Relaxed surfaces of Ni4BSi3 (Pm)

Miller indices refer to the conventional cell with roughly a = 5.0 Å, b = 3.2 Å, c = 5.4 Å, beta = 90.3°. A slab's termination, or an adsorbate's site, needn't be the most stable one. Unless it was free, the lattice is the bulk crystal's, which may come from another functional.

A (011) slab (4 B, 16 Ni and 12 Si atoms), relaxed in RPBE with the first 16 atoms held:
32
Lattice="5.2226 0 0 0.0515 6.554 0 0 0 23.7608" pbc="T T F"
B 4.311 2.236 9.687
Si 3.603 5.488 9.673
Ni 2.699 3.479 10.334
Ni 5.195 0.348 10.41
Ni 2.767 0.925 10.709
Ni 5.247 4.159 10.687
Si 0.92 2.171 11.358
Si 1.708 5.536 11.404
B 4.311 0.84 12.37
Si 3.603 4.092 12.357
Ni 2.699 2.083 13.017
Ni 5.247 5.506 13.093
Ni 0.024 2.762 13.37
Ni 2.818 6.082 13.393
Si 0.92 0.774 14.041
Si 1.708 4.14 14.087
Si 3.549 0.263 7
Ni 2.734 4.795 7.719
Ni 5.188 1.578 7.954
Ni 5.185 5.433 7.992
Ni 2.766 2.151 8.125
B 4.23 3.54 8.402
Si 1.065 3.519 8.534
Si 1.642 0.214 8.595
Si 3.581 2.758 15.117
B 4.328 6.088 15.322
Ni 0.056 4.164 15.695
Ni 2.649 0.772 15.752
Ni 0.021 1.486 15.987
Ni 2.763 4.817 15.95
Si 0.92 6.056 16.572
Si 1.729 2.829 16.76

A (011) slab (4 B, 16 Ni and 12 Si atoms), relaxed in RPBE with the first 16 atoms held:
32
Lattice="5.2226 0 0 0.0515 6.554 0 0 0 23.7608" pbc="T T F"
Si 3.549 0.263 5.75
Ni 2.734 4.795 6.469
Ni 5.188 1.578 6.704
Ni 5.185 5.433 6.742
Ni 2.766 2.151 6.875
B 4.23 3.54 7.152
Si 1.642 0.214 7.345
Si 1.065 3.519 7.284
B 4.311 2.236 8.437
Si 3.603 5.488 8.423
Ni 2.699 3.479 9.084
Ni 5.195 0.348 9.16
Ni 5.247 4.159 9.437
Ni 2.767 0.925 9.459
Si 0.92 2.171 10.108
Si 1.708 5.536 10.154
Si 3.62 4.085 11.116
B 4.312 0.793 11.163
Ni 2.705 2.068 11.786
Ni 0.047 5.479 11.894
Ni 5.217 2.712 12.114
Ni 2.818 6.067 12.138
Si 0.943 0.769 12.789
Si 1.71 4.062 12.773
Si 3.573 2.722 13.887
B 4.314 6.052 14.071
Ni 0.055 4.135 14.403
Ni 2.643 0.737 14.514
Ni 0.019 1.453 14.738
Ni 2.745 4.778 14.661
Si 0.911 6.015 15.3
Si 1.711 2.809 15.511

A (011) slab (4 B, 16 Ni and 12 Si atoms), relaxed in RPBE with the first 16 atoms held:
32
Lattice="5.2226 0 0 0.0515 6.554 0 0 0 23.7608" pbc="T T F"
Si 1.729 2.829 5.75
Si 0.92 6.056 5.939
Ni 0.021 1.486 6.524
Ni 2.763 4.817 6.56
Ni 2.649 0.772 6.759
Ni 0.056 4.164 6.816
B 4.328 6.088 7.189
Si 3.581 2.758 7.394
Si 1.708 4.14 8.423
Si 0.92 0.774 8.47
Ni 0.024 2.762 9.14
Ni 2.818 6.082 9.118
Ni 5.247 5.506 9.418
Ni 2.699 2.083 9.494
B 4.311 0.84 10.141
Si 3.603 4.092 10.154
Si 1.68 5.554 11.108
Si 0.926 2.244 11.155
Ni 2.728 0.975 11.845
Ni 5.231 4.168 11.981
Ni 5.207 0.396 12.069
Ni 2.678 3.55 12.193
B 4.264 2.205 12.707
Si 3.597 5.602 12.791
Si 1.645 0.253 13.933
B 4.228 3.564 13.955
Si 1.06 3.555 14.131
Ni 2.767 2.184 14.371
Ni 5.171 1.612 14.494
Ni 5.181 5.489 14.468
Ni 2.762 4.839 14.752
Si 3.569 0.297 15.502

A (011) slab with Cl added as an adsorbate (8 B, 1 Cl, 32 Ni and 24 Si atoms), relaxed in RPBE with the first 32 atoms held:
65
Lattice="-5.1711 6.554 0 -5.2741 -6.554 0 0 0 23.7608" pbc="T T F"
Si -6.896 0.263 5.75
Si -1.673 0.263 5.75
Ni -7.763 -1.759 6.469
Ni -2.54 -1.759 6.469
Ni -5.308 -4.976 6.704
Ni -5.312 -1.121 6.742
Ni -5.257 1.578 6.704
Ni -5.261 5.433 6.742
Ni -7.679 2.151 6.875
Ni -2.457 2.151 6.875
B -6.267 -3.014 7.152
B -6.215 3.54 7.152
Si -4.209 -3.035 7.284
Si -8.803 0.214 7.345
Si -3.58 0.214 7.345
Si -4.158 3.519 7.284
B -6.186 -4.318 8.437
Si -6.894 -1.066 8.423
Si -1.671 -1.066 8.423
B -6.135 2.236 8.437
Ni -7.798 -3.075 9.084
Ni -2.576 -3.075 9.084
Ni -5.301 -6.206 9.16
Ni -5.25 0.348 9.16
Ni -5.25 -2.395 9.437
Ni -5.199 4.159 9.437
Ni -7.678 0.925 9.459
Ni -2.456 0.925 9.459
Si -4.354 -4.383 10.108
Si -4.303 2.171 10.108
Si -8.789 -1.018 10.154
Si -3.567 -1.018 10.154
Si -6.88 -2.465 11.115
Si -6.819 4.079 11.11
B -6.135 0.794 11.166
B -0.898 0.797 11.16
Ni -7.749 2.075 11.812
Ni -2.508 2.07 11.787
Ni -5.241 -1.076 11.932
Ni -5.169 5.466 11.896
Ni -5.278 -3.837 12.105
Ni -7.681 -0.489 12.15
Ni -2.444 -0.487 12.126
Ni -5.231 2.701 12.116
Si -3.56 -2.479 12.743
Si -9.512 0.762 12.783
Si -4.262 0.778 12.781
Si -3.51 4.049 12.781
Si -6.905 -3.833 13.895
Si -6.874 2.701 13.909
B -6.184 -0.519 14.046
B -0.944 -0.513 14.049
Ni -5.177 -2.449 14.446
Ni -5.175 4.121 14.397
Ni -7.806 0.725 14.537
Ni -2.566 0.726 14.495
Ni -2.533 -1.801 14.634
Ni -5.261 -5.142 14.744
Ni -7.741 -1.787 14.665
Ni -5.187 1.452 14.739
Si -4.355 -0.542 15.249
Si -9.581 -0.568 15.298
Si -3.58 -3.803 15.534
Si -3.501 2.808 15.514
Cl -3.174 -3.673 17.59

A (011) slab with Cl added as an adsorbate (8 B, 1 Cl, 32 Ni and 24 Si atoms), relaxed in RPBE with the first 32 atoms held:
65
Lattice="-5.1711 6.554 0 -5.2741 -6.554 0 0 0 23.7608" pbc="T T F"
Si -3.545 -3.725 5.75
Si -3.493 2.829 5.75
Si -9.577 -0.498 5.939
Si -4.354 -0.498 5.939
Ni -5.253 -5.068 6.524
Ni -5.201 1.486 6.524
Ni -7.734 -1.737 6.56
Ni -2.511 -1.737 6.56
Ni -5.218 -2.39 6.816
Ni -7.796 0.772 6.759
Ni -2.574 0.772 6.759
Ni -5.166 4.164 6.816
B -6.168 -0.466 7.189
B -0.946 -0.466 7.189
Si -6.916 -3.797 7.394
Si -6.865 2.758 7.394
Si -3.567 -2.414 8.423
Si -3.515 4.14 8.423
Si -9.526 0.774 8.47
Si -4.303 0.774 8.47
Ni -5.25 -3.792 9.14
Ni -7.678 -0.472 9.118
Ni -2.456 -0.472 9.118
Ni -5.199 2.762 9.14
Ni -5.25 -1.048 9.418
Ni -5.198 5.506 9.418
Ni -7.747 2.083 9.494
Ni -2.524 2.083 9.494
B -6.135 0.84 10.141
B -0.912 0.84 10.141
Si -6.894 -2.462 10.154
Si -6.842 4.092 10.154
Si -8.83 -0.988 11.101
Si -3.586 -0.998 11.115
Si -4.357 -4.3 11.164
Si -4.304 2.24 11.152
Ni -7.733 0.981 11.881
Ni -2.5 0.976 11.86
Ni -5.257 -2.376 12.011
Ni -5.244 0.389 12.05
Ni -5.221 4.172 11.967
Ni -5.299 -6.15 12.075
Ni -7.823 -3.007 12.179
Ni -2.602 -3 12.196
B -6.234 -4.344 12.714
B -6.192 2.208 12.706
Si -6.916 -0.96 12.759
Si -1.678 -0.951 12.808
Si -3.591 0.254 13.946
B -6.265 -2.987 13.969
Si -8.788 0.265 13.967
B -6.217 3.557 13.984
Si -4.164 3.551 14.085
Si -4.212 -2.973 14.167
Ni -5.351 -1.05 14.449
Ni -7.687 2.193 14.379
Ni -2.453 2.19 14.364
Ni -5.319 -4.929 14.501
Ni -5.288 1.625 14.496
Ni -5.251 5.493 14.466
Ni -7.743 -1.705 14.727
Ni -2.497 -1.708 14.778
Si -1.644 0.31 15.502
Si -6.861 0.328 15.581
Cl -7.149 0.288 17.656

A (011) slab with OH added as an adsorbate (8 B, 1 H, 32 Ni, 1 O and 24 Si atoms), relaxed in RPBE with the first 32 atoms held:
66
Lattice="-5.1711 6.554 0 -5.2741 -6.554 0 0 0 23.7608" pbc="T T F"
Si -6.896 0.263 5.75
Si -1.673 0.263 5.75
Ni -7.763 -1.759 6.469
Ni -2.54 -1.759 6.469
Ni -5.308 -4.976 6.704
Ni -5.312 -1.121 6.742
Ni -5.257 1.578 6.704
Ni -5.261 5.433 6.742
Ni -7.679 2.151 6.875
Ni -2.457 2.151 6.875
B -6.267 -3.014 7.152
B -6.215 3.54 7.152
Si -4.209 -3.035 7.284
Si -8.803 0.214 7.345
Si -3.58 0.214 7.345
Si -4.158 3.519 7.284
B -6.186 -4.318 8.437
Si -6.894 -1.066 8.423
Si -1.671 -1.066 8.423
B -6.135 2.236 8.437
Ni -7.798 -3.075 9.084
Ni -2.576 -3.075 9.084
Ni -5.301 -6.206 9.16
Ni -5.25 0.348 9.16
Ni -5.25 -2.395 9.437
Ni -5.199 4.159 9.437
Ni -7.678 0.925 9.459
Ni -2.456 0.925 9.459
Si -4.354 -4.383 10.108
Si -4.303 2.171 10.108
Si -8.789 -1.018 10.154
Si -3.567 -1.018 10.154
Si -6.879 -2.464 11.116
Si -6.818 4.081 11.108
B -6.137 0.799 11.166
B -0.898 0.797 11.154
Ni -7.75 2.078 11.81
Ni -2.508 2.073 11.79
Ni -5.242 -1.072 11.93
Ni -5.168 5.468 11.886
Ni -5.277 -3.836 12.107
Ni -7.679 -0.485 12.149
Ni -2.447 -0.482 12.119
Ni -5.231 2.706 12.117
Si -3.561 -2.474 12.741
Si -9.512 0.762 12.78
Si -4.263 0.781 12.785
Si -3.51 4.054 12.781
Si -6.905 -3.822 13.901
Si -6.874 2.712 13.906
B -6.182 -0.51 14.042
B -0.941 -0.505 14.077
Ni -5.172 4.13 14.399
Ni -5.169 -2.445 14.453
Ni -7.804 0.736 14.536
Ni -2.566 0.737 14.499
Ni -2.53 -1.784 14.62
Ni -5.263 -5.137 14.734
Ni -7.737 -1.776 14.662
Ni -5.189 1.46 14.741
Si -9.575 -0.558 15.302
Si -4.352 -0.535 15.251
Si -3.585 -3.797 15.547
Si -3.503 2.818 15.519
O -3.288 -3.63 17.187
H -7.993 2.181 17.602

A (011) slab with OH added as an adsorbate (8 B, 1 H, 32 Ni, 1 O and 24 Si atoms), relaxed in RPBE with the first 32 atoms held:
66
Lattice="-5.1711 6.554 0 -5.2741 -6.554 0 0 0 23.7608" pbc="T T F"
Si -3.545 -3.725 5.75
Si -3.493 2.829 5.75
Si -9.577 -0.498 5.939
Si -4.354 -0.498 5.939
Ni -5.253 -5.068 6.524
Ni -5.201 1.486 6.524
Ni -7.734 -1.737 6.56
Ni -2.511 -1.737 6.56
Ni -5.218 -2.39 6.816
Ni -7.796 0.772 6.759
Ni -2.574 0.772 6.759
Ni -5.166 4.164 6.816
B -6.168 -0.466 7.189
B -0.946 -0.466 7.189
Si -6.916 -3.797 7.394
Si -6.865 2.758 7.394
Si -3.567 -2.414 8.423
Si -3.515 4.14 8.423
Si -9.526 0.774 8.47
Si -4.303 0.774 8.47
Ni -5.25 -3.792 9.14
Ni -7.678 -0.472 9.118
Ni -2.456 -0.472 9.118
Ni -5.199 2.762 9.14
Ni -5.25 -1.048 9.418
Ni -5.198 5.506 9.418
Ni -7.747 2.083 9.494
Ni -2.524 2.083 9.494
B -6.135 0.84 10.141
B -0.912 0.84 10.141
Si -6.894 -2.462 10.154
Si -6.842 4.092 10.154
Si -8.809 -1.002 11.114
Si -3.61 -0.993 11.1
Si -4.357 -4.316 11.153
Si -4.305 2.253 11.163
Ni -7.721 0.972 11.854
Ni -2.508 0.978 11.873
Ni -5.293 -6.171 12.049
Ni -5.274 -2.387 11.974
Ni -5.204 4.175 12.016
Ni -5.245 0.403 12.074
Ni -7.825 -3.002 12.196
Ni -2.601 -3.011 12.177
B -6.247 -4.351 12.699
B -6.181 2.209 12.712
Si -1.695 -0.964 12.751
Si -6.899 -0.95 12.808
Si -8.812 0.246 13.947
B -6.266 -3.002 13.977
Si -3.557 0.26 13.963
B -6.209 3.562 13.974
Si -4.212 -3.009 14.097
Si -4.159 3.581 14.18
Ni -7.669 2.183 14.358
Ni -2.462 2.189 14.376
Ni -5.305 5.504 14.449
Ni -5.34 -4.934 14.482
Ni -5.296 -1.065 14.464
Ni -5.26 1.62 14.5
Ni -2.519 -1.709 14.716
Ni -7.712 -1.715 14.776
Si -6.861 0.305 15.499
Si -1.629 0.328 15.595
O -1.815 0.292 17.256
H -2.234 1.074 17.651
